Relaxed surfaces of MgZr3 (Pm-3m)

Miller indices refer to the conventional cell with roughly a = 4.5 Å. A slab's termination, or an adsorbate's site, needn't be the most stable one. Unless it was free, the lattice is the bulk crystal's, which may come from another functional.

A (100) slab (3 Mg and 9 Zr atoms), relaxed in r2SCAN with the first 4 atoms held:
12
Lattice="4.4794 0 0 0 4.4794 0 0 0 26.1984" pbc="T T F"
Zr 2.24 0 11.979
Zr 0 2.24 11.979
Mg 0 0 14.219
Zr 2.24 2.24 14.219
Zr 2.24 0 7.554
Zr 0 2.24 7.554
Mg 0 0 9.702
Zr 2.24 2.24 9.664
Zr 2.24 0 16.507
Zr 0 2.24 16.507
Zr 2.24 2.24 18.521
Mg 0 0 18.692

A (111) slab (6 Mg and 18 Zr atoms), relaxed in r2SCAN:
24
Lattice="6.3348 0 0 3.1674 5.4861 0 0 0 27.9308" pbc="T T F"
Mg 0 0 7.446
Zr 4.797 2.769 7.624
Zr 7.873 2.769 7.624
Zr 6.335 5.434 7.624
Zr 1.586 0.916 10.024
Zr 4.749 0.916 10.024
Zr 3.167 3.655 10.024
Mg 6.335 3.657 10.121
Mg 3.167 1.829 12.649
Zr 6.335 1.822 12.705
Zr 4.745 4.575 12.705
Zr 7.924 4.575 12.705
Zr 3.167 0.007 15.226
Zr 1.589 2.74 15.226
Zr 4.745 2.74 15.226
Mg 0 0 15.282
Mg 6.335 3.657 17.81
Zr 1.582 0.913 17.907
Zr 4.753 0.913 17.907
Zr 3.167 3.66 17.907
Zr 6.335 1.881 20.307
Zr 4.797 4.546 20.307
Zr 7.873 4.546 20.307
Mg 3.167 1.829 20.485

A (221) slab (7 Mg and 21 Zr atoms), relaxed in r2SCAN:
28
Lattice="6.3348 0 0 3.1674 9.5022 0 0 0 25.4519" pbc="T T F"
Zr 6.219 1.487 7.993
Mg 6.224 8.846 8.173
Zr 3.056 8.28 8.36
Zr 4.598 5.844 9.059
Zr 7.847 5.846 9.06
Mg 3.056 2.994 9.513
Zr 6.223 3.264 9.977
Zr 1.354 0.504 10.518
Zr 4.756 0.503 10.52
Zr 6.222 7.438 11.035
Mg 3.055 7.349 11.295
Zr 4.609 4.761 11.949
Zr 7.835 4.761 11.95
Zr 3.055 2.112 12.726
Mg 6.223 2.112 12.726
Zr 4.668 8.964 13.502
Zr 7.776 8.965 13.503
Mg 6.223 6.376 14.157
Zr 3.055 6.288 14.417
Zr 1.354 3.719 14.934
Zr 4.756 3.72 14.932
Zr 6.223 0.959 15.475
Mg 3.056 1.229 15.939
Zr 4.68 7.88 16.392
Zr 7.766 7.881 16.393
Zr 6.224 5.445 17.092
Mg 3.057 4.88 17.279
Zr 6.219 2.736 17.459

A (211) slab (7 Mg and 21 Zr atoms), relaxed in r2SCAN with the first 12 atoms held:
28
Lattice="6.3348 0 0 0 7.7585 0 0 0 26.8865" pbc="T T F"
Zr 1.584 2.586 11.157
Zr 4.751 2.586 11.157
Mg 0 5.172 12.072
Zr 3.167 5.172 12.072
Zr 1.584 0 12.986
Zr 4.751 0 12.986
Zr 0 2.586 13.9
Mg 3.167 2.586 13.9
Zr 1.584 5.172 14.815
Zr 4.751 5.172 14.815
Mg 0 0 15.729
Zr 3.167 0 15.729
Zr 1.646 7.663 7.745
Zr 4.688 7.663 7.745
Mg 0 2.517 8.34
Zr 3.167 2.351 8.465
Zr 1.606 5.151 9.421
Zr 4.729 5.151 9.421
Zr 0 7.733 10.244
Mg 3.167 7.723 10.321
Zr 1.556 2.597 16.629
Zr 4.778 2.597 16.629
Zr 0 5.254 17.466
Mg 3.167 5.111 17.635
Zr 1.509 7.741 18.385
Zr 4.826 7.741 18.385
Zr 3.167 2.298 19.046
Mg 0 2.588 19.315
